Relaxed structures: amorphous Ge40Te55Se5

A learned potential made each cell by melting and quenching, and DFT then relaxed it at 0 K.

A cell of the glass, with its volume free (40 Ge, 5 Se and 55 Te atoms), relaxed in r2SCAN+rVV10:
100
Lattice="14.6124 0 0 0 14.6124 0 0 0 14.6124" pbc="T T T"
Te 10.788 7.931 0.011
Se 0.874 7.043 0.346
Te 12.832 12.504 0.426
Ge 0.203 4.659 0.47
Te 5.143 11.725 0.733
Ge 8.333 6.881 0.979
Te 7.795 0.733 1.053
Ge 10.706 14.047 1.224
Te 6.214 4.654 1.739
Te 9.14 11.851 1.776
Ge 14.283 8.166 2.095
Ge 4.757 9.203 2.233
Te 12.537 4.76 2.348
Ge 11.932 9.427 2.302
Ge 3.611 1.636 2.428
Te 2.663 13.719 2.534
Te 1.588 9.978 2.655
Ge 10.155 5.995 2.835
Ge 7.713 2.684 2.983
Te 7.435 8.531 2.974
Te 1.914 3.46 3.103
Te 11.512 0.719 3.398
Te 0.062 14.256 3.467
Ge 6.237 6.278 3.816
Te 3.698 6.999 3.931
Se 12.991 11.066 3.893
Te 14.256 6.212 3.979
Se 10.849 8.021 4.092
Te 5.906 13.724 4.198
Te 5.489 1.838 4.395
Ge 9.121 0.493 4.504
Ge 0.836 1.764 4.806
Te 9.32 4.269 4.787
Te 9.038 12.363 4.806
Te 1.534 9.937 5.448
Te 5.635 10.549 5.403
Ge 11.441 11.682 5.548
Te 13.265 2.749 5.785
Ge 6.852 4.875 5.812
Ge 12.752 7.992 5.853
Ge 3.823 8.713 5.978
Ge 4.065 12.77 6.047
Te 2.521 1.246 6.73
Ge 14.32 5.011 6.88
Te 12.833 13.487 6.862
Te 9.289 1.351 7.026
Te 3.181 5.438 7.158
Te 11.656 5.873 7.152
Te 11.168 9.835 7.406
Te 7.227 6.949 7.521
Ge 7.385 11.274 7.679
Te 5.893 13.615 7.986
Ge 13.665 10.765 8.059
Ge 0.221 1.236 8.187
Te 5.945 2.91 8.338
Ge 4.36 7.632 8.251
Ge 10.767 14.258 8.287
Te 2.328 11.496 8.558
Te 0.021 8.089 8.683
Ge 7.273 4.965 9.315
Te 0.09 3.76 9.353
Ge 2.552 4.662 9.559
Ge 4.642 12.057 9.671
Te 9.533 12.415 9.663
Te 6.175 10.002 9.83
Te 9.66 4.129 9.937
Ge 2.237 9.089 9.913
Te 11.956 1.21 10.05
Ge 11.298 6.327 9.96
Te 1.472 0.122 10.442
Te 9.644 8.533 10.436
Te 4.23 2.795 10.492
Te 13.014 11.588 10.661
Ge 13.921 6.447 10.972
Ge 13.682 14.133 11.099
Te 6.069 5.708 11.485
Te 2.154 6.398 11.565
Ge 0.512 10.114 11.622
Te 7.894 0.802 11.701
Ge 10.105 13.898 11.931
Te 4.55 13.268 12.007
Ge 0.801 2.571 12.25
Ge 8.144 7.15 12.183
Se 13.487 8.462 12.496
Ge 11.201 9.725 12.498
Te 13.12 4.136 12.891
Te 10.218 5.661 13.017
Ge 4.034 10.674 13.128
Te 8.887 11.724 13.374
Te 2.783 4.168 13.476
Ge 13.285 14.507 13.538
Ge 8.58 2.444 13.712
Ge 6.793 13.446 13.66
Te 6.984 8.94 13.829
Te 1.415 11.206 13.829
Te 11.389 1.674 14.214
Ge 2.52 14.139 14.292
Se 0.529 1.186 14.421
Te 4.311 1.806 14.532
Te 4.559 7.696 14.564

A cell of the glass, with its volume free (40 Ge, 5 Se and 55 Te atoms), relaxed in r2SCAN+rVV10:
100
Lattice="14.7408 0 0 0 14.7408 0 0 0 14.7408" pbc="T T T"
Te 9.386 4.687 0.254
Te 5.395 12.256 0.358
Te 14.27 0.367 0.608
Te 3.824 3.287 1.196
Ge 11.511 8.175 1.327
Ge 7.902 13.144 1.269
Te 8.957 8.849 1.443
Ge 2.133 9.159 1.374
Te 11.335 12.481 1.374
Ge 4.526 0.799 1.554
Ge 11.406 5.708 1.601
Ge 7.667 6.306 1.567
Te 4.775 9.191 1.601
Ge 0.927 13.146 1.716
Te 10.416 1.732 1.946
Te 13.698 4.537 1.942
Ge 12.333 0.026 2.448
Ge 2.752 14.376 2.827
Te 6.718 0.607 3.012
Te 12.995 8.716 3.361
Te 7.762 11.391 3.424
Te 6.031 4.397 3.652
Se 1.243 1.238 3.807
Ge 12.06 11.259 3.775
Te 1.566 8.964 3.932
Te 1.81 5.313 4.027
Te 10.347 5.572 4.04
Ge 4.122 8.441 3.995
Te 14.587 12.351 3.969
Ge 2.866 2.948 4.079
Ge 10.623 2.977 4.232
Ge 6.214 13.171 4.478
Te 3.65 12.673 4.57
Ge 4.209 6.085 4.718
Ge 13.011 14.67 4.978
Ge 5.066 2.245 5.294
Te 12.936 2.62 5.325
Te 10.619 13.722 5.485
Te 7.154 7.585 5.809
Te 8.714 2.137 5.913
Ge 7.559 4.681 6.012
Te 5.168 9.718 6.024
Te 10.393 9.623 6.418
Te 13.761 6.391 6.714
Te 14.425 10.421 6.84
Te 7.041 13.222 6.976
Se 14.504 14.276 7.009
Ge 4.715 6.555 7.15
Ge 12.603 8.652 7.36
Te 5.378 3.893 7.465
Te 3.4 0.593 7.578
Te 1.364 3.488 7.55
Te 9.791 5.724 7.947
Ge 10.655 12.569 7.904
Ge 8.676 8.161 7.954
Ge 13.205 12.438 7.978
Ge 10.201 2.646 8.3
Te 2.333 8.045 8.29
Ge 14.019 1.797 8.44
Ge 4.989 13.515 8.569
Se 3.371 11.659 8.799
Te 11.371 0.303 9.307
Ge 13.938 6.182 9.323
Ge 4.516 9.414 9.324
Ge 2.482 2.159 9.487
Te 7.835 2.412 9.722
Te 6.079 6.549 9.912
Te 12.433 8.321 9.956
Ge 7.174 9.014 9.97
Te 12.648 4.06 10.251
Se 0.646 1.028 10.436
Te 1.59 6.382 10.373
Ge 10.684 5.933 10.505
Te 13.848 12.447 10.563
Te 6.254 13.058 10.824
Te 0.664 10.259 11.096
Te 4.223 3.201 11.18
Ge 7.842 0.313 11.376
Ge 2.918 11.748 11.41
Ge 10.215 14.265 11.537
Te 10.634 11.697 11.802
Te 9.084 3.909 11.994
Te 4.273 9.456 12.016
Ge 7.447 6.053 12.098
Te 9.052 8.152 12.087
Te 0.42 3.609 12.736
Te 2.682 0.009 13.003
Te 12.758 6.521 12.988
Se 11.359 0.535 13.342
Te 8.228 11.82 13.345
Ge 2.781 2.631 13.387
Te 7.02 1.451 13.589
Ge 12.75 13.243 13.748
Ge 7.309 9.25 13.884
Te 12.798 9.075 14.001
Ge 5.025 14.574 14.1
Te 5.956 6.226 14.17
Ge 14.698 5.534 14.464
Te 2.084 7.019 14.584
Te 1.218 11.227 14.713

A cell of the glass, with its volume free (40 Ge, 5 Se and 55 Te atoms), relaxed in r2SCAN+rVV10:
100
Lattice="14.7935 0 0 0 14.7935 0 0 0 14.7935" pbc="T T T"
Ge 13.472 2.548 0.199
Te 10.8 11.275 0.208
Te 4.474 0.677 0.31
Te 8.204 13.479 0.783
Te 3.442 3.956 0.935
Ge 11.639 6.789 1.026
Te 7.283 3.093 1.643
Ge 6.706 0.609 1.696
Se 6.977 9.676 1.78
Te 3.664 12.555 1.755
Te 0.747 0.715 2.137
Te 14.144 4.637 2.124
Te 11.034 1.541 2.29
Ge 3.138 1.785 2.262
Te 1.845 8.392 2.353
Te 9.549 5.824 2.687
Ge 2.706 5.887 2.716
Ge 11.603 10.988 2.658
Ge 7.582 11.793 2.711
Te 12.601 8.573 2.832
Te 13.541 12.761 2.793
Te 5.389 6.308 2.961
Ge 9.217 3.168 3.537
Ge 5.408 8.975 3.487
Ge 3.289 10.441 3.517
Ge 14.54 2.606 3.665
Ge 6.136 0.154 4.027
Ge 9.184 8.507 4.023
Ge 11.887 5.915 4.372
Te 9.645 11.425 4.398
Ge 12.334 1.95 4.497
Te 5.779 12.367 4.533
Ge 0.3 9.12 4.553
Te 4.078 1.561 4.721
Ge 1.945 5.531 5.098
Te 8.277 0.554 5.44
Ge 13.664 13.017 5.359
Ge 5.892 6.206 5.582
Te 1.239 3.076 5.733
Te 14.58 6.804 5.825
Te 6.88 8.691 5.772
Te 1.397 13.571 5.994
Te 11.512 3.809 6.088
Te 7.552 4.281 6.058
Te 10.868 7.878 6.052
Te 2.648 9.539 6.234
Te 12.124 0.087 6.345
Te 13.286 10.808 6.746
Te 3.731 6.03 6.997
Ge 1.033 11.274 7.259
Ge 7.061 0.662 7.785
Ge 0.038 0.651 7.909
Te 5.036 13.755 7.892
Ge 9.123 7.002 7.977
Ge 6.666 3.143 8.291
Te 6.895 11.417 8.371
Ge 0.829 4.752 8.567
Te 9.346 9.687 8.707
Ge 13.078 8.289 9.093
Se 8.88 14.766 9.161
Te 2.526 1.102 9.432
Se 13.895 3.016 9.426
Te 11.299 6.303 9.495
Te 13.671 13.476 9.522
Te 8.802 3.759 9.718
Te 5.954 6.788 9.713
Te 3.073 8.97 9.65
Ge 4.972 4.326 9.815
Te 1.277 11.219 9.833
Se 2.664 4.755 10.303
Ge 7.748 12.988 10.306
Te 0.154 6.747 10.37
Ge 3.67 13.496 10.507
Ge 0.525 1.937 10.977
Ge 9.291 9.526 11.311
Te 12.847 9.773 11.49
Ge 11.241 1.669 11.741
Te 9.809 12.111 11.66
Ge 14.439 14.581 11.743
Te 5.997 13.966 11.935
Te 5.284 3.137 12.112
Ge 7.846 3.506 12.141
Ge 10.985 7.791 12.167
Ge 2.681 8.936 12.231
Ge 6.175 7.204 12.28
Ge 13.939 5.251 12.428
Te 6.917 9.691 12.397
Ge 0.213 9.072 12.92
Se 3.773 10.944 12.896
Te 1.994 14.24 12.909
Te 0.918 3.385 13.13
Te 11.7 4.034 13.245
Te 8.093 5.823 13.431
Te 9.167 1.651 13.47
Te 3.852 6.949 13.514
Te 12.555 14.737 13.492
Te 14.487 6.958 14.363
Ge 2.308 12.039 14.403
Te 9.951 8.659 14.694
Te 0.005 10.933 14.74

A cell of the glass, with its volume free (40 Ge, 5 Se and 55 Te atoms), relaxed in r2SCAN+rVV10:
100
Lattice="14.683 0 0 0 14.683 0 0 0 14.683" pbc="T T T"
Ge 12.333 10.403 0.056
Ge 11.988 12.928 0.255
Ge 8.034 14.649 0.325
Te 13.659 2.066 0.42
Te 0.13 9.579 0.365
Te 4.62 6.473 0.631
Ge 1.494 1.319 0.885
Te 1.09 13.396 0.919
Te 5.718 2.257 1.103
Ge 6.92 7.452 1.266
Te 1.212 5.405 1.442
Te 5.767 12.608 1.53
Te 10.906 8.76 1.654
Ge 13.241 7.149 1.809
Se 8.366 5.797 2.2
Ge 3.556 1.593 2.375
Te 9.264 0.438 2.681
Ge 13.281 13.312 2.728
Te 12.573 1.318 2.924
Te 3.059 9.402 2.901
Ge 5.325 10.633 3.244
Te 7.341 9.047 3.279
Ge 1.759 12.369 3.389
Ge 6.611 4.619 3.544
Ge 14.565 4.556 3.518
Te 12.083 5.215 3.482
Te 10.514 12.325 3.575
Te 3.872 14.048 3.751
Ge 11.451 9.799 4.023
Se 13.847 9.607 4.267
Te 0.324 2.05 4.363
Te 7.105 0.391 4.526
Te 3.293 3.182 4.505
Te 1.257 6.501 4.854
Te 5.211 6.674 5.141
Te 14.494 13.482 5.165
Te 8.657 4.21 5.438
Ge 3.372 9.149 5.613
Te 10.583 7.904 5.65
Te 5.026 11.307 5.714
Te 11.003 1.088 6.004
Ge 4.772 1.459 6.02
Ge 11.453 13.052 6.134
Ge 8.46 1.649 6.396
Ge 3.291 5.26 6.434
Te 8.785 11.897 6.447
Ge 13.913 9.274 6.652
Ge 14.611 6.845 7.1
Te 1.357 10.801 7.082
Te 2.69 0.212 7.266
Te 13.176 4.629 7.444
Te 6.835 7.591 7.447
Ge 10.081 9.736 7.416
Ge 0.802 2.172 7.596
Ge 7.424 5.047 7.622
Te 5.33 3.423 8.054
Te 12.388 10.64 8.239
Te 5.978 14.057 8.534
Te 13.841 0.269 8.641
Te 2.054 6.812 8.713
Ge 7.55 1.625 8.882
Ge 11.73 2.001 8.884
Te 7.649 11.701 9.063
Ge 2.132 9.421 9.195
Te 9.22 4.543 9.428
Te 8.885 8.765 9.521
Se 4.416 9.996 9.574
Ge 3.778 0.856 9.706
Te 10.009 14.677 9.77
Te 1.929 3.091 9.95
Ge 14.096 4.875 10.008
Te 12.192 6.817 10.049
Te 5.357 5.836 10.89
Te 0.545 10.333 11.047
Ge 0.107 1.259 11.122
Te 2.421 13.667 11.125
Ge 4.094 11.663 11.331
Te 12.691 3.036 11.394
Ge 7.976 6.285 11.356
Te 6.014 1.714 11.838
Ge 8.574 2.79 11.955
Te 6.542 12.346 12.03
Ge 10.634 14.364 12.299
Ge 12.686 7.63 12.416
Te 13.046 13.491 12.429
Te 1.952 6.425 12.597
Se 11.448 9.623 12.638
Ge 0.304 8.366 12.734
Ge 4.61 7.731 12.85
Ge 5.461 4.177 13.231
Te 2.53 2.305 13.392
Se 8.002 4.735 13.401
Te 3.448 10.529 13.627
Te 7.529 8.694 13.678
Ge 4.585 0.544 13.844
Te 9.462 12.482 13.79
Te 10.102 1.665 13.984
Ge 14.674 4.473 13.951
Ge 6.019 10.887 14.173
Te 12.215 5.826 14.279

A cell of the glass, with its volume free (40 Ge, 5 Se and 55 Te atoms), relaxed in r2SCAN+rVV10:
100
Lattice="14.6333 0 0 0 14.6333 0 0 0 14.6333" pbc="T T T"
Te 9.451 12.165 0.213
Se 14.324 10.918 0.501
Se 12.098 0.471 0.75
Ge 1.576 6.596 0.764
Te 13.776 5.723 0.863
Te 6.199 4.55 1.429
Te 0.599 1.937 1.485
Te 3.283 3.046 1.662
Ge 7.162 7.052 1.702
Te 10.951 9.263 2.254
Te 4.171 10.243 2.326
Ge 7.672 0.693 2.413
Ge 10.894 6.179 2.526
Ge 13.979 12.114 2.506
Te 11.407 3.39 2.554
Te 5.471 13.847 2.622
Te 1.635 13.583 2.79
Ge 12.095 13.834 2.777
Ge 4.976 7.777 3.163
Ge 13.864 4.371 3.254
Te 2.371 6.878 3.301
Te 8.61 10.436 3.3
Te 7.69 2.741 3.933
Te 9.613 14.118 3.854
Te 8.534 6.114 3.985
Ge 2.336 11.373 3.963
Ge 2.293 4.097 4.187
Te 0.02 10.188 4.217
Ge 5.887 11.062 4.379
Te 13.287 0.798 4.557
Te 12.962 6.782 4.55
Ge 10.375 2.031 4.777
Ge 8.325 8.493 5.046
Ge 4.989 14.388 5.228
Te 2.783 1.237 5.534
Te 4.631 4.819 5.451
Te 5.738 8.595 5.719
Te 11.627 11.314 5.805
Te 3.913 12.017 6.041
Ge 12.829 13.638 6.416
Ge 4.579 2.601 6.911
Ge 13.34 5.705 6.857
Te 2.047 8.253 6.853
Te 0.871 4.218 7.024
Te 6.705 1.041 7.199
Te 9.826 8.467 7.185
Te 11.556 3.837 7.436
Te 10.775 0.132 7.677
Ge 13.73 2.02 7.697
Te 7.698 5.336 7.725
Te 7.54 12.005 7.653
Ge 2.978 5.856 7.788
Ge 10.108 12.224 7.763
Te 0.26 12.92 7.775
Ge 13.543 10.49 8.021
Ge 7.528 9.374 8.45
Te 13.098 7.224 8.946
Te 8.073 2.952 9.012
Te 5.841 6.854 9.176
Se 3.336 14.229 9.316
Te 4.074 3.336 9.353
Ge 2.433 8.894 9.357
Te 4.514 10.373 9.731
Te 11.633 11.439 9.797
Ge 12.251 4.764 9.94
Se 13.964 1.702 10.06
Ge 4.772 1.016 10.46
Ge 10.701 8.908 10.512
Te 2.467 6.582 10.588
Te 0.435 10.05 10.64
Ge 2.73 12.244 10.624
Se 7.045 0.215 10.81
Ge 11.641 2.148 10.759
Te 9.94 5.831 10.918
Te 8.224 9.832 11.038
Ge 7.287 7.185 11.534
Te 10.436 14.478 11.676
Ge 0.185 7.524 11.826
Te 6.541 4.322 11.906
Te 1.611 3.672 12.314
Te 0.594 14.263 12.569
Ge 9.104 3.902 12.825
Te 11.776 9.164 13.01
Ge 13.584 11.964 13.024
Te 4.311 1.393 13.069
Ge 11.739 6.326 13.056
Ge 6.595 0.039 13.16
Te 3.648 11.995 13.173
Te 12.146 3.008 13.267
Te 5.513 8.032 13.408
Ge 14.576 2.046 13.561
Ge 11.56 13.335 13.744
Ge 5.191 5.478 13.841
Te 6.477 12.141 13.805
Te 1.731 8.635 13.851
Ge 2.862 4.786 14.322
Ge 2.603 14.18 14.439
Ge 9.532 9.429 14.544
Te 8.449 1.245 14.585
Te 9.445 5.947 14.597

A cell of the glass, with its volume free (40 Ge, 5 Se and 55 Te atoms), relaxed in r2SCAN+rVV10:
100
Lattice="14.6785 0 0 0 14.6785 0 0 0 14.6785" pbc="T T T"
Te 5.683 5.525 0.021
Ge 6.245 9.718 0.367
Ge 6.043 13.601 0.353
Te 9.679 7.632 0.464
Te 11.83 3.976 0.812
Ge 14.157 2.717 0.869
Ge 6.763 3.306 0.917
Ge 10.407 1.227 1.125
Te 3.659 0.596 1.302
Te 4.403 11.451 1.399
Se 12.938 11.623 1.866
Te 13.329 0.629 2.28
Se 0.78 4.209 2.283
Ge 0.785 9.14 2.404
Ge 11.304 9.771 2.431
Ge 5.241 2.246 2.542
Se 8.438 4.047 2.46
Te 9.893 13.254 2.462
Ge 7.29 13.647 2.579
Ge 8.862 6.383 2.66
Te 2.735 7.591 3.017
Te 13.257 7.961 3.15
Te 6.646 7.664 3.346
Te 0.69 11.514 3.5
Te 1.839 0.457 3.553
Ge 13.278 4.995 3.564
Te 6.662 11.302 3.602
Te 6.779 0.941 4.231
Te 4.206 3.894 4.225
Te 12.778 2.326 4.521
Ge 1.622 3.068 4.455
Ge 9.948 2.277 4.595
Te 10.517 6.121 4.622
Ge 10.188 14.417 4.869
Te 11.121 10.384 5.092
Te 3.093 10.934 5.087
Ge 8.591 11.052 5.381
Ge 2.217 8.4 5.478
Te 3.288 0.209 5.891
Ge 6.554 7.35 5.926
Te 14.667 5.46 5.969
Te 12.542 13.627 6.029
Ge 14.317 8.102 6.232
Te 7.7 5.131 6.626
Ge 4.12 7.411 6.697
Te 8.515 13.359 6.654
Ge 12.276 4.162 6.993
Ge 2.192 12.719 7.085
Ge 5.165 10.496 7.164
Te 9.919 2.177 7.349
Te 7.777 9.418 7.315
Te 11.345 7.894 7.373
Te 3.351 5.069 7.476
Ge 12.07 0.775 7.865
Ge 11.092 12.052 7.944
Te 5.698 1.849 8.248
Te 14.032 2.44 8.181
Ge 5.753 4.452 8.281
Te 13.766 11.175 8.425
Te 4.635 12.818 8.474
Te 4.045 8.837 8.868
Te 11.293 5.672 9.109
Te 0.391 7.545 9.051
Ge 12.811 8.89 9.347
Se 11.666 14.033 9.757
Te 1.37 14.672 10.055
Te 7.358 7.6 10.209
Ge 13.892 5.351 10.284
Te 9.594 10.759 10.335
Te 1.649 3.934 10.492
Ge 6.517 5.191 10.521
Ge 3.059 12.815 10.62
Ge 6.619 1.6 10.688
Te 7.889 13.988 10.735
Te 8.483 3.486 10.759
Ge 14.16 12.496 10.844
Te 12.273 3.074 11.06
Te 1.636 10.674 11.134
Ge 10.162 0.789 11.466
Ge 11.675 8.483 11.545
Ge 6.299 11.602 11.696
Te 2.826 6.09 11.766
Ge 9.1 8.63 12.007
Ge 14.19 0.418 12.347
Te 4.614 2.077 12.372
Ge 4.957 4.678 12.358
Te 11.908 11.025 12.482
Se 4.463 13.259 12.484
Te 13.461 6.647 12.7
Te 4.754 9.225 12.805
Ge 11.631 4.741 13.009
Te 0.783 2.733 13.278
Te 9.142 5.554 13.293
Ge 2.98 11.08 13.678
Te 11.465 14.518 13.681
Te 7.835 11.712 13.96
Te 8.006 1.387 14.308
Ge 13.883 11.368 14.322
Te 0.778 13.518 14.263
Te 0.896 9.276 14.473
